Relaxed structures from a DFT study of the fcc Cu(111) / Pnma Rh2Si(010) junction

They can include metastable forms and reference structures, such as a clean host or a free molecule. Learned potentials proposed many of the starting structures, and made any amorphous part.

The stack (Cu70Rh40Si20), relaxed in r2SCAN under constraints:
130
Lattice="8.9622 0 0 2.4252 8.8102 0 0 0 32" pbc="T T F"
Cu 2.823 0.146 6.5
Cu 7.304 0.146 6.5
Cu 0.609 1.405 6.5
Cu 5.09 1.405 6.5
Cu 2.876 2.663 6.5
Cu 7.357 2.663 6.5
Cu 5.143 3.922 6.5
Cu 9.624 3.922 6.5
Cu 2.929 5.181 6.5
Cu 7.41 5.181 6.5
Cu 5.195 6.439 6.5
Cu 9.677 6.439 6.5
Cu 2.981 7.698 6.5
Cu 7.462 7.698 6.5
Cu 1.362 0.117 8.55
Cu 5.843 0.117 8.55
Cu 3.629 1.376 8.55
Cu 8.11 1.376 8.55
Cu 1.415 2.634 8.55
Cu 5.896 2.634 8.55
Cu 3.682 3.893 8.55
Cu 8.163 3.893 8.55
Cu 1.468 5.151 8.55
Cu 5.949 5.151 8.55
Cu 3.735 6.41 8.55
Cu 8.216 6.41 8.55
Cu 6.002 7.669 8.55
Cu 10.483 7.669 8.55
Cu 4.384 0.08 10.585
Cu 8.858 0.084 10.62
Cu 2.158 1.328 10.576
Cu 6.658 1.338 10.596
Cu 4.434 2.601 10.57
Cu 8.925 2.605 10.598
Cu 2.211 3.875 10.578
Cu 6.727 3.858 10.579
Cu 4.493 5.122 10.588
Cu 8.97 5.127 10.603
Cu 2.269 6.394 10.595
Cu 6.748 6.371 10.602
Cu 4.535 7.626 10.609
Cu 9.021 7.638 10.6
Cu 2.927 0.047 12.626
Cu 5.184 1.325 12.612
Cu 2.926 2.574 12.562
Cu 5.295 3.826 12.574
Cu 3.023 5.129 12.61
Cu 7.552 7.592 12.639
Cu 7.38 0.031 12.689
Cu 0.693 1.319 12.663
Cu 7.473 2.549 12.657
Cu 9.708 3.843 12.665
Cu 7.511 5.074 12.669
Cu 5.283 6.333 12.687
Cu 9.78 6.35 12.666
Cu 3.085 7.609 12.703
Cu 3.818 3.795 14.451
Cu 3.69 1.384 14.591
Cu 1.536 0.108 14.683
Cu 5.823 0.059 14.693
Cu 8.155 1.189 14.748
Cu 1.482 2.579 14.725
Cu 5.988 2.557 14.675
Cu 1.641 5.033 14.703
Cu 6.033 5.057 14.736
Cu 8.33 6.315 14.697
Cu 6.086 7.579 14.702
Cu 8.241 3.743 14.768
Cu 10.621 7.538 14.776
Cu 3.843 6.321 14.864
Rh 3.631 0.301 16.847
Rh 3.72 4.268 16.825
Rh 9.135 5.018 16.825
Si 5.634 1.598 16.866
Rh 9.009 2.151 16.912
Si 2.391 2.31 16.928
Rh 6.581 3.735 16.913
Si 2.258 6.08 16.898
Rh 5.51 6.396 16.933
Rh 3.294 8.147 16.929
Rh 9.501 8.564 16.882
Si 7.774 6.93 16.962
Rh 4.233 2.252 18.778
Si 8.498 3.589 18.798
Rh 1.9 3.912 18.833
Si 5.207 4.452 18.791
Si 8.524 0.039 18.855
Rh 1.665 1.122 18.89
Rh 6.964 1.782 18.871
Rh 7.292 5.589 18.901
Rh 3.627 6.194 18.903
Rh 9.891 6.66 18.91
Si 5.28 7.909 18.873
Rh 7.658 8.365 18.945
Si 5.548 1.551 20.842
Rh 8.876 2.032 20.841
Si 2.261 2.459 20.846
Rh 6.583 3.712 20.843
Rh 3.877 4.175 20.827
Rh 9.152 4.792 20.846
Rh 3.477 0.421 20.867
Si 2.264 5.932 20.871
Rh 5.591 6.441 20.869
Si 7.969 6.859 20.88
Rh 3.326 8.12 20.869
Rh 9.586 8.611 20.866
Si 8.527 0.031 22.829
Rh 1.634 1.169 22.829
Rh 6.924 1.786 22.829
Rh 4.199 2.257 22.829
Si 8.534 3.526 22.829
Rh 1.94 3.955 22.829
Si 5.259 4.436 22.829
Rh 7.328 5.574 22.829
Rh 3.655 6.191 22.829
Rh 9.893 6.663 22.829
Si 5.265 7.931 22.829
Rh 7.634 8.36 22.829
Rh 3.472 0.406 24.811
Si 5.542 1.544 24.811
Rh 8.86 2.025 24.811
Si 2.266 2.454 24.811
Rh 6.601 3.722 24.811
Rh 3.877 4.194 24.811
Rh 9.166 4.811 24.811
Si 2.273 5.949 24.811
Rh 5.592 6.43 24.811
Si 7.96 6.859 24.811
Rh 3.332 8.127 24.811
Rh 9.57 8.599 24.811

The stack (Cu70Rh40Si20), relaxed in r2SCAN under constraints:
130
Lattice="8.9622 0 0 2.4252 8.8102 0 0 0 32" pbc="T T F"
Cu 2.823 0.146 6.5
Cu 7.304 0.146 6.5
Cu 0.609 1.405 6.5
Cu 5.09 1.405 6.5
Cu 2.876 2.663 6.5
Cu 7.357 2.663 6.5
Cu 5.143 3.922 6.5
Cu 9.624 3.922 6.5
Cu 2.929 5.181 6.5
Cu 7.41 5.181 6.5
Cu 5.195 6.439 6.5
Cu 9.677 6.439 6.5
Cu 2.981 7.698 6.5
Cu 7.462 7.698 6.5
Cu 1.362 0.117 8.55
Cu 5.843 0.117 8.55
Cu 3.629 1.376 8.55
Cu 8.11 1.376 8.55
Cu 1.415 2.634 8.55
Cu 5.896 2.634 8.55
Cu 3.682 3.893 8.55
Cu 8.163 3.893 8.55
Cu 1.468 5.151 8.55
Cu 5.949 5.151 8.55
Cu 3.735 6.41 8.55
Cu 8.216 6.41 8.55
Cu 6.002 7.669 8.55
Cu 10.483 7.669 8.55
Cu 4.376 0.089 10.62
Cu 8.86 0.084 10.608
Cu 2.165 1.345 10.609
Cu 6.632 1.327 10.589
Cu 4.432 2.599 10.603
Cu 8.916 2.593 10.584
Cu 2.234 3.86 10.59
Cu 6.7 3.863 10.57
Cu 4.489 5.122 10.583
Cu 8.988 5.118 10.573
Cu 2.28 6.382 10.6
Cu 6.748 6.395 10.574
Cu 9.03 7.627 10.597
Cu 4.53 7.652 10.601
Cu 7.418 2.554 12.585
Cu 5.246 3.84 12.621
Cu 9.74 3.812 12.607
Cu 7.525 5.132 12.555
Cu 5.269 6.369 12.614
Cu 7.599 7.612 12.646
Cu 7.388 0.043 12.659
Cu 2.9 0.063 12.69
Cu 0.698 1.302 12.671
Cu 5.157 1.332 12.694
Cu 2.959 2.566 12.68
Cu 3.033 5.087 12.65
Cu 9.793 6.322 12.667
Cu 3.065 7.602 12.69
Cu 8.212 3.825 14.492
Cu 6.121 5.119 14.555
Cu 6.18 7.553 14.616
Cu 5.909 0.132 14.734
Cu 8.161 1.336 14.66
Cu 3.853 3.793 14.675
Cu 1.564 4.963 14.719
Cu 10.518 7.572 14.739
Cu 3.621 1.289 14.809
Cu 1.444 2.539 14.756
Cu 6.002 2.622 14.752
Cu 3.818 6.272 14.763
Cu 8.375 6.309 14.763
Cu 3.849 8.793 14.789
Rh 8.95 3.841 16.837
Rh 5.302 4.539 16.822
Rh 8.65 0.135 16.861
Si 1.709 1.358 16.898
Rh 5.009 1.702 16.932
Si 7.323 2.078 16.891
Rh 2.719 3.444 16.893
Si 7.409 5.623 16.892
Rh 1.791 6.162 16.915
Rh 8.394 7.766 16.946
Rh 5.563 8.35 16.864
Si 4.097 6.536 17.064
Si 4.689 3.211 18.832
Rh 7.05 3.615 18.822
Rh 6.06 6.345 18.823
Si 10.342 7.623 18.849
Si 7.055 8.55 18.808
Rh 6.739 0.834 18.885
Rh 3.058 1.493 18.899
Rh 9.309 1.922 18.874
Si 1.394 4.095 18.854
Rh 3.467 5.213 18.926
Rh 8.789 5.83 18.882
Rh 3.759 8.029 18.939
Rh 5.328 4.472 20.848
Rh 8.425 7.787 20.84
Rh 5.728 8.273 20.849
Rh 8.558 0.082 20.871
Si 1.676 1.21 20.869
Rh 5.01 1.703 20.853
Si 7.361 2.136 20.855
Rh 2.73 3.386 20.884
Rh 8.976 3.862 20.856
Si 7.382 5.624 20.85
Rh 1.743 6.112 20.865
Si 4.12 6.524 20.877
Rh 6.739 0.84 22.832
Rh 3.066 1.457 22.832
Rh 9.305 1.929 22.832
Si 4.677 3.197 22.832
Rh 7.045 3.627 22.832
Si 1.402 4.107 22.832
Rh 3.471 5.245 22.832
Rh 8.76 5.862 22.832
Rh 6.036 6.334 22.832
Si 10.371 7.602 22.832
Rh 3.777 8.032 22.832
Si 7.095 8.513 22.832
Rh 8.578 0.077 24.815
Si 1.684 1.215 24.815
Rh 5.003 1.696 24.815
Si 7.371 2.126 24.815
Rh 2.744 3.394 24.815
Rh 8.982 3.865 24.815
Rh 5.309 4.482 24.815
Si 7.378 5.62 24.815
Rh 1.735 6.101 24.815
Si 4.103 6.531 24.815
Rh 8.437 7.799 24.815
Rh 5.713 8.27 24.815

The stack (Cu70Rh40Si20), relaxed in r2SCAN under constraints:
130
Lattice="8.9622 0 0 2.4252 8.8102 0 0 0 32" pbc="T T F"
Cu 2.823 0.146 6.5
Cu 7.304 0.146 6.5
Cu 0.609 1.405 6.5
Cu 5.09 1.405 6.5
Cu 2.876 2.663 6.5
Cu 7.357 2.663 6.5
Cu 5.143 3.922 6.5
Cu 9.624 3.922 6.5
Cu 2.929 5.181 6.5
Cu 7.41 5.181 6.5
Cu 5.195 6.439 6.5
Cu 9.677 6.439 6.5
Cu 2.981 7.698 6.5
Cu 7.462 7.698 6.5
Cu 1.362 0.117 8.55
Cu 5.843 0.117 8.55
Cu 3.629 1.376 8.55
Cu 8.11 1.376 8.55
Cu 1.415 2.634 8.55
Cu 5.896 2.634 8.55
Cu 3.682 3.893 8.55
Cu 8.163 3.893 8.55
Cu 1.468 5.151 8.55
Cu 5.949 5.151 8.55
Cu 3.735 6.41 8.55
Cu 8.216 6.41 8.55
Cu 6.002 7.669 8.55
Cu 10.483 7.669 8.55
Cu 4.378 0.079 10.562
Cu 8.867 0.077 10.604
Cu 2.155 1.346 10.578
Cu 6.672 1.346 10.57
Cu 4.437 2.613 10.576
Cu 8.928 2.604 10.612
Cu 2.216 3.87 10.599
Cu 6.715 3.861 10.589
Cu 4.482 5.126 10.591
Cu 8.974 5.12 10.608
Cu 2.267 6.378 10.611
Cu 6.743 6.373 10.595
Cu 4.534 7.63 10.598
Cu 9.019 7.633 10.593
Cu 7.4 0.048 12.642
Cu 2.897 0.07 12.601
Cu 5.22 1.303 12.551
Cu 2.947 2.556 12.604
Cu 5.27 3.879 12.61
Cu 7.534 7.601 12.626
Cu 0.68 1.288 12.686
Cu 7.46 2.582 12.657
Cu 9.725 3.815 12.695
Cu 3.041 5.074 12.683
Cu 7.513 5.098 12.661
Cu 5.277 6.35 12.681
Cu 9.78 6.348 12.686
Cu 3.076 7.584 12.679
Cu 4.477 2.604 14.469
Cu 4.362 0.187 14.583
Cu 2.126 1.37 14.735
Cu 6.641 1.351 14.683
Cu 2.274 3.813 14.738
Cu 6.692 3.87 14.74
Cu 8.989 5.111 14.716
Cu 6.761 6.381 14.722
Cu 4.618 7.715 14.684
Cu 8.907 7.665 14.676
Cu 11.227 8.787 14.748
Cu 8.875 2.537 14.784
Cu 2.297 6.333 14.776
Cu 4.489 5.127 14.858
Rh 4.27 3.095 16.829
Rh 6.605 7.941 16.844
Si 6.208 0.392 16.864
Rh 0.615 0.962 16.923
Rh 7.147 2.541 16.927
Rh 9.723 3.809 16.853
Si 2.827 4.917 16.902
Rh 6.094 5.21 16.935
Rh 3.88 6.972 16.921
Rh 10.096 7.368 16.88
Si 2.955 1.139 16.956
Si 8.361 5.729 16.957
Rh 4.81 1.07 18.777
Si 9.07 2.395 18.818
Si 5.777 3.273 18.789
Rh 7.539 0.587 18.874
Rh 2.477 2.727 18.862
Rh 7.869 4.402 18.906
Rh 4.201 5.016 18.905
Rh 10.466 5.474 18.919
Si 5.858 6.723 18.873
Rh 8.233 7.177 18.928
Si 2.567 7.659 18.862
Rh 4.664 8.744 18.902
Si 6.123 0.366 20.845
Rh 0.489 0.846 20.848
Rh 7.159 2.524 20.845
Rh 4.456 2.99 20.832
Si 2.841 1.269 20.857
Rh 9.724 3.61 20.858
Si 2.84 4.744 20.877
Rh 6.165 5.253 20.872
Si 8.539 5.676 20.882
Rh 3.899 6.933 20.878
Rh 10.156 7.424 20.87
Rh 6.483 8.041 20.868
Rh 7.499 0.599 22.834
Rh 4.775 1.071 22.834
Si 9.109 2.339 22.834
Rh 2.515 2.768 22.834
Si 5.834 3.249 22.834
Rh 7.903 4.387 22.834
Rh 4.23 5.004 22.834
Rh 10.468 5.476 22.834
Si 5.84 6.744 22.834
Rh 8.209 7.173 22.834
Si 2.565 7.654 22.834
Rh 4.634 8.792 22.834
Si 6.117 0.357 24.816
Rh 0.473 0.838 24.816
Si 2.841 1.267 24.816
Rh 7.176 2.535 24.816
Rh 4.452 3.007 24.816
Rh 9.741 3.624 24.816
Si 2.848 4.762 24.816
Rh 6.167 5.243 24.816
Si 8.535 5.672 24.816
Rh 3.907 6.941 24.816
Rh 10.145 7.412 24.816
Rh 6.473 8.029 24.816

The stack (Cu69Rh40Si20), relaxed in r2SCAN under constraints:
129
Lattice="8.9622 0 0 2.4252 8.8102 0 0 0 32" pbc="T T F"
Cu 2.823 0.146 6.5
Cu 7.304 0.146 6.5
Cu 0.609 1.405 6.5
Cu 5.09 1.405 6.5
Cu 2.876 2.663 6.5
Cu 7.357 2.663 6.5
Cu 5.143 3.922 6.5
Cu 9.624 3.922 6.5
Cu 2.929 5.181 6.5
Cu 7.41 5.181 6.5
Cu 5.195 6.439 6.5
Cu 9.677 6.439 6.5
Cu 2.981 7.698 6.5
Cu 7.462 7.698 6.5
Cu 1.362 0.117 8.55
Cu 5.843 0.117 8.55
Cu 3.629 1.376 8.55
Cu 8.11 1.376 8.55
Cu 1.415 2.634 8.55
Cu 5.896 2.634 8.55
Cu 3.682 3.893 8.55
Cu 8.163 3.893 8.55
Cu 1.468 5.151 8.55
Cu 5.949 5.151 8.55
Cu 3.735 6.41 8.55
Cu 8.216 6.41 8.55
Cu 6.002 7.669 8.55
Cu 10.483 7.669 8.55
Cu 4.38 0.087 10.614
Cu 8.861 0.081 10.581
Cu 2.166 1.328 10.587
Cu 6.645 1.347 10.598
Cu 4.429 2.603 10.589
Cu 8.902 2.608 10.589
Cu 2.212 3.853 10.594
Cu 6.693 3.883 10.588
Cu 4.48 5.121 10.586
Cu 8.973 5.122 10.59
Cu 2.269 6.371 10.58
Cu 6.764 6.395 10.594
Cu 4.544 7.629 10.583
Cu 9.029 7.646 10.61
Cu 0.672 1.33 12.609
Cu 2.952 2.54 12.628
Cu 7.406 2.643 12.627
Cu 5.211 3.846 12.635
Cu 3.01 5.066 12.638
Cu 7.542 5.119 12.637
Cu 5.318 6.332 12.632
Cu 9.777 6.338 12.646
Cu 3.074 7.583 12.609
Cu 2.884 0.009 12.662
Cu 7.431 0.099 12.666
Cu 5.164 1.322 12.655
Cu 9.678 3.828 12.655
Cu 7.597 7.625 12.687
Cu 1.468 2.576 14.634
Cu 6.189 4.985 14.635
Cu 3.884 6.308 14.65
Cu 1.275 0.067 14.656
Cu 6.045 0.151 14.715
Cu 3.617 1.161 14.692
Cu 8.17 1.615 14.667
Cu 5.896 2.591 14.685
Cu 3.734 3.722 14.695
Cu 1.551 5.022 14.682
Cu 6.184 7.498 14.715
Cu 10.56 7.539 14.65
Cu 8.357 6.285 14.775
Rh 8.326 4.002 16.405
Rh 4.704 4.913 16.73
Rh 8.148 0.185 16.768
Si 1.189 1.509 16.773
Rh 4.553 2.006 16.849
Si 6.888 2.183 16.823
Rh 2.169 3.636 16.842
Si 6.873 5.817 16.813
Rh 5.034 8.467 16.786
Rh 10.026 6.258 16.859
Si 3.329 6.817 16.905
Rh 7.785 7.968 16.873
Rh 6.483 3.805 18.639
Si 9.717 4.324 18.648
Rh 8.764 2.144 18.671
Si 4.098 3.474 18.701
Rh 6.202 1.008 18.801
Rh 2.524 1.678 18.788
Rh 2.864 5.467 18.82
Rh 8.169 6.051 18.821
Rh 5.484 6.549 18.8
Si 9.808 7.791 18.79
Si 6.508 8.748 18.758
Rh 3.228 8.246 18.866
Rh 4.449 1.911 20.746
Si 6.791 2.352 20.739
Rh 8.415 4.052 20.724
Rh 4.754 4.66 20.726
Rh 8.011 0.312 20.773
Si 1.118 1.443 20.75
Rh 2.16 3.601 20.754
Si 6.806 5.818 20.78
Rh 10.132 6.326 20.776
Si 3.562 6.73 20.785
Rh 7.861 8.003 20.77
Rh 5.16 8.497 20.771
Rh 6.177 1.052 22.73
Rh 2.504 1.669 22.73
Rh 8.742 2.141 22.73
Si 4.115 3.409 22.73
Rh 6.483 3.839 22.73
Si 9.802 4.32 22.73
Rh 2.908 5.457 22.73
Rh 8.198 6.074 22.73
Rh 5.474 6.546 22.73
Si 9.808 7.814 22.73
Rh 3.214 8.244 22.73
Si 6.533 8.725 22.73
Rh 8.015 0.289 24.713
Si 1.122 1.427 24.713
Rh 4.441 1.908 24.713
Si 6.809 2.338 24.713
Rh 2.181 3.606 24.713
Rh 8.419 4.077 24.713
Rh 4.747 4.694 24.713
Si 6.816 5.832 24.713
Rh 10.134 6.313 24.713
Si 3.541 6.743 24.713
Rh 7.875 8.011 24.713
Rh 5.151 8.482 24.713

The stack (Cu68Rh40Si20), relaxed in r2SCAN under constraints:
128
Lattice="8.9622 0 0 2.4252 8.8102 0 0 0 32" pbc="T T F"
Cu 2.823 0.146 6.5
Cu 7.304 0.146 6.5
Cu 0.609 1.405 6.5
Cu 5.09 1.405 6.5
Cu 2.876 2.663 6.5
Cu 7.357 2.663 6.5
Cu 5.143 3.922 6.5
Cu 9.624 3.922 6.5
Cu 2.929 5.181 6.5
Cu 7.41 5.181 6.5
Cu 5.195 6.439 6.5
Cu 9.677 6.439 6.5
Cu 2.981 7.698 6.5
Cu 7.462 7.698 6.5
Cu 1.362 0.117 8.55
Cu 5.843 0.117 8.55
Cu 3.629 1.376 8.55
Cu 8.11 1.376 8.55
Cu 1.415 2.634 8.55
Cu 5.896 2.634 8.55
Cu 3.682 3.893 8.55
Cu 8.163 3.893 8.55
Cu 1.468 5.151 8.55
Cu 5.949 5.151 8.55
Cu 3.735 6.41 8.55
Cu 8.216 6.41 8.55
Cu 6.002 7.669 8.55
Cu 10.483 7.669 8.55
Cu 4.556 7.644 10.547
Cu 4.414 0.1 10.585
Cu 8.85 0.075 10.559
Cu 2.17 1.341 10.569
Cu 6.653 1.336 10.599
Cu 4.439 2.617 10.639
Cu 8.907 2.593 10.58
Cu 2.226 3.858 10.616
Cu 6.686 3.855 10.612
Cu 4.476 5.118 10.64
Cu 8.978 5.108 10.582
Cu 2.268 6.351 10.606
Cu 6.766 6.392 10.566
Cu 9.026 7.61 10.593
Cu 3.137 7.604 12.542
Cu 2.991 0.069 12.579
Cu 0.687 1.248 12.596
Cu 9.664 3.801 12.626
Cu 7.494 5.145 12.571
Cu 5.34 6.413 12.596
Cu 9.805 8.797 12.616
Cu 5.195 1.342 12.689
Cu 2.905 2.52 12.653
Cu 7.459 2.54 12.656
Cu 9.781 6.318 12.708
Cu 7.579 7.639 12.679
Cu 5.241 3.865 12.787
Cu 2.992 5.058 12.763
Cu 1.734 0.026 14.588
Cu 8.123 0.995 14.639
Cu 7.99 4.021 14.589
Cu 4.519 5.511 14.631
Cu 4.33 0.2 14.749
Cu 1.178 2.431 14.672
Cu 6.086 2.447 14.728
Cu 1.36 4.915 14.741
Cu 6.81 6.306 14.691
Cu 2.575 7.026 14.745
Cu 3.658 3.216 14.808
Cu 9.059 7.578 14.752
Rh 4.965 7.262 16.535
Rh 6.375 0.58 16.589
Rh 2.783 1.317 16.572
Rh 5.915 4.486 16.57
Rh 8.553 5.588 16.595
Rh 0.213 0.06 16.74
Rh 8.18 2.744 16.71
Rh 3.129 4.983 16.68
Si 7.29 7.586 16.701
Si 4.863 2.361 16.754
Si 1.51 3.286 16.813
Si 10.558 6.763 16.81
Rh 4.511 0.322 18.607
Si 7.802 0.844 18.609
Si 7.851 4.327 18.599
Si 4.605 5.161 18.592
Rh 6.632 6.335 18.627
Si 4.591 8.723 18.551
Rh 0.951 1.92 18.692
Rh 6.236 2.596 18.665
Rh 3.506 3.022 18.672
Rh 10.217 4.74 18.71
Rh 3.056 6.94 18.686
Rh 9.226 7.453 18.653
Rh 0.206 0.08 20.636
Rh 6.453 0.576 20.628
Rh 2.792 1.153 20.623
Si 4.852 2.326 20.648
Rh 8.19 2.822 20.634
Rh 5.916 4.501 20.637
Rh 3.214 4.965 20.637
Rh 8.47 5.603 20.639
Si 10.564 6.715 20.632
Rh 4.93 7.213 20.644
Si 7.27 7.645 20.619
Si 1.6 3.217 20.658
Rh 4.53 0.326 22.609
Si 7.848 0.807 22.609
Rh 0.955 1.944 22.609
Rh 6.245 2.561 22.609
Rh 3.52 3.033 22.609
Si 7.855 4.301 22.609
Rh 10.223 4.731 22.609
Si 4.58 5.212 22.609
Rh 6.649 6.349 22.609
Rh 2.976 6.966 22.609
Rh 9.214 7.438 22.609
Si 4.586 8.706 22.609
Rh 0.228 0.093 24.591
Rh 6.466 0.564 24.591
Rh 2.793 1.181 24.591
Si 4.863 2.319 24.591
Rh 8.181 2.8 24.591
Si 1.587 3.23 24.591
Rh 5.922 4.498 24.591
Rh 3.198 4.969 24.591
Rh 8.487 5.587 24.591
Si 10.556 6.724 24.591
Rh 4.913 7.205 24.591
Si 7.281 7.635 24.591

The stack (Cu67Rh40Si20), relaxed in r2SCAN under constraints:
127
Lattice="8.9622 0 0 2.4252 8.8102 0 0 0 32" pbc="T T F"
Cu 2.823 0.146 6.5
Cu 7.304 0.146 6.5
Cu 0.609 1.405 6.5
Cu 5.09 1.405 6.5
Cu 2.876 2.663 6.5
Cu 7.357 2.663 6.5
Cu 5.143 3.922 6.5
Cu 9.624 3.922 6.5
Cu 2.929 5.181 6.5
Cu 7.41 5.181 6.5
Cu 5.195 6.439 6.5
Cu 9.677 6.439 6.5
Cu 2.981 7.698 6.5
Cu 7.462 7.698 6.5
Cu 1.362 0.117 8.55
Cu 5.843 0.117 8.55
Cu 3.629 1.376 8.55
Cu 8.11 1.376 8.55
Cu 1.415 2.634 8.55
Cu 5.896 2.634 8.55
Cu 3.682 3.893 8.55
Cu 8.163 3.893 8.55
Cu 1.468 5.151 8.55
Cu 5.949 5.151 8.55
Cu 3.735 6.41 8.55
Cu 8.216 6.41 8.55
Cu 6.002 7.669 8.55
Cu 10.483 7.669 8.55
Cu 4.396 0.112 10.602
Cu 8.849 0.063 10.589
Cu 2.172 1.34 10.579
Cu 6.649 1.348 10.594
Cu 4.441 2.622 10.638
Cu 8.917 2.588 10.58
Cu 2.23 3.849 10.595
Cu 6.695 3.864 10.596
Cu 4.486 5.124 10.606
Cu 8.975 5.107 10.562
Cu 2.27 6.36 10.618
Cu 6.753 6.41 10.561
Cu 4.512 7.649 10.586
Cu 9.014 7.624 10.585
Cu 7.482 5.175 12.546
Cu 7.363 0.027 12.608
Cu 2.954 0.053 12.613
Cu 0.697 1.238 12.608
Cu 7.486 2.587 12.635
Cu 9.703 3.834 12.609
Cu 9.73 6.335 12.646
Cu 5.317 6.408 12.582
Cu 5.201 1.368 12.711
Cu 2.934 2.51 12.671
Cu 5.266 3.899 12.738
Cu 3.021 5.028 12.677
Cu 3.038 7.543 12.723
Cu 7.567 7.667 12.685
Cu 8.107 4.129 14.545
Cu 8.139 1.102 14.601
Cu 1.243 2.508 14.635
Cu 4.129 6.093 14.606
Cu 4.076 8.789 14.615
Cu 4.291 0.21 14.743
Cu 6.131 2.593 14.688
Cu 3.738 3.5 14.731
Cu 1.525 5.154 14.668
Cu 6.735 6.34 14.669
Cu 9.14 7.635 14.716
Rh 6.38 0.708 16.51
Rh 2.793 1.457 16.508
Rh 5.92 4.624 16.488
Rh 8.662 5.681 16.525
Si 10.707 6.893 16.582
Rh 5.06 7.41 16.575
Rh 0.222 0.192 16.714
Si 4.865 2.503 16.686
Rh 8.188 2.856 16.663
Rh 3.178 5.059 16.687
Si 7.389 7.651 16.655
Si 1.504 3.419 16.763
Si 2.177 0.056 18.515
Rh 4.534 0.412 18.542
Si 7.919 4.412 18.548
Rh 9.305 7.557 18.537
Si 7.814 0.967 18.553
Rh 6.251 2.719 18.6
Si 4.666 5.279 18.566
Rh 6.719 6.411 18.586
Rh 3.087 7.049 18.619
Rh 0.971 2.062 18.657
Rh 3.539 3.12 18.651
Rh 10.273 4.857 18.683
Rh 0.245 0.192 20.575
Rh 6.491 0.679 20.564
Rh 2.823 1.262 20.578
Si 4.891 2.431 20.599
Rh 8.216 2.936 20.587
Si 1.636 3.338 20.619
Rh 5.96 4.612 20.595
Rh 3.259 5.086 20.592
Rh 8.523 5.72 20.593
Si 10.605 6.838 20.57
Rh 4.974 7.321 20.575
Si 7.315 7.753 20.559
Si 2.199 0.01 22.559
Rh 4.567 0.44 22.559
Si 7.885 0.92 22.559
Rh 0.992 2.058 22.559
Rh 6.282 2.675 22.559
Rh 3.558 3.147 22.559
Si 7.892 4.415 22.559
Rh 10.261 4.845 22.559
Si 4.617 5.326 22.559
Rh 6.686 6.463 22.559
Rh 3.013 7.08 22.559
Rh 9.252 7.552 22.559
Rh 0.265 0.207 24.542
Rh 6.503 0.678 24.542
Rh 2.831 1.295 24.542
Si 4.9 2.433 24.542
Rh 8.218 2.914 24.542
Si 1.625 3.344 24.542
Rh 5.959 4.612 24.542
Rh 3.235 5.083 24.542
Rh 8.524 5.7 24.542
Si 10.594 6.838 24.542
Rh 4.95 7.319 24.542
Si 7.318 7.749 24.542

One of the parted halves (Cu70), relaxed in r2SCAN with the first 28 atoms held:
70
Lattice="8.9622 0 0 2.4252 8.8102 0 0 0 32" pbc="T T F"
Cu 2.823 0.146 6.5
Cu 7.304 0.146 6.5
Cu 0.609 1.405 6.5
Cu 5.09 1.405 6.5
Cu 2.876 2.663 6.5
Cu 7.357 2.663 6.5
Cu 5.143 3.922 6.5
Cu 9.624 3.922 6.5
Cu 2.929 5.181 6.5
Cu 7.41 5.181 6.5
Cu 5.195 6.439 6.5
Cu 9.677 6.439 6.5
Cu 2.981 7.698 6.5
Cu 7.462 7.698 6.5
Cu 1.362 0.117 8.55
Cu 5.843 0.117 8.55
Cu 3.629 1.376 8.55
Cu 8.11 1.376 8.55
Cu 1.415 2.634 8.55
Cu 5.896 2.634 8.55
Cu 3.682 3.893 8.55
Cu 8.163 3.893 8.55
Cu 1.468 5.151 8.55
Cu 5.949 5.151 8.55
Cu 3.735 6.41 8.55
Cu 8.216 6.41 8.55
Cu 6.002 7.669 8.55
Cu 10.483 7.669 8.55
Cu 4.378 0.089 10.592
Cu 8.859 0.089 10.592
Cu 2.164 1.348 10.592
Cu 6.645 1.348 10.592
Cu 4.431 2.606 10.592
Cu 8.912 2.606 10.592
Cu 2.216 3.865 10.592
Cu 6.698 3.865 10.592
Cu 4.483 5.123 10.592
Cu 8.964 5.123 10.592
Cu 2.269 6.382 10.592
Cu 6.75 6.382 10.592
Cu 4.536 7.641 10.592
Cu 9.017 7.64 10.592
Cu 2.912 0.061 12.635
Cu 7.393 0.061 12.635
Cu 0.698 1.319 12.635
Cu 5.179 1.319 12.635
Cu 2.965 2.578 12.635
Cu 7.446 2.578 12.635
Cu 5.232 3.836 12.635
Cu 9.713 3.836 12.635
Cu 3.018 5.095 12.635
Cu 7.499 5.095 12.635
Cu 5.284 6.354 12.635
Cu 9.766 6.354 12.635
Cu 3.07 7.612 12.635
Cu 7.551 7.612 12.635
Cu 1.448 0.039 14.661
Cu 5.929 0.039 14.66
Cu 3.715 1.298 14.66
Cu 8.196 1.298 14.66
Cu 1.501 2.556 14.661
Cu 5.982 2.556 14.66
Cu 3.768 3.815 14.66
Cu 8.249 3.815 14.66
Cu 1.554 5.073 14.66
Cu 6.035 5.074 14.66
Cu 3.821 6.332 14.66
Cu 8.302 6.332 14.661
Cu 6.088 7.591 14.66
Cu 10.569 7.591 14.661
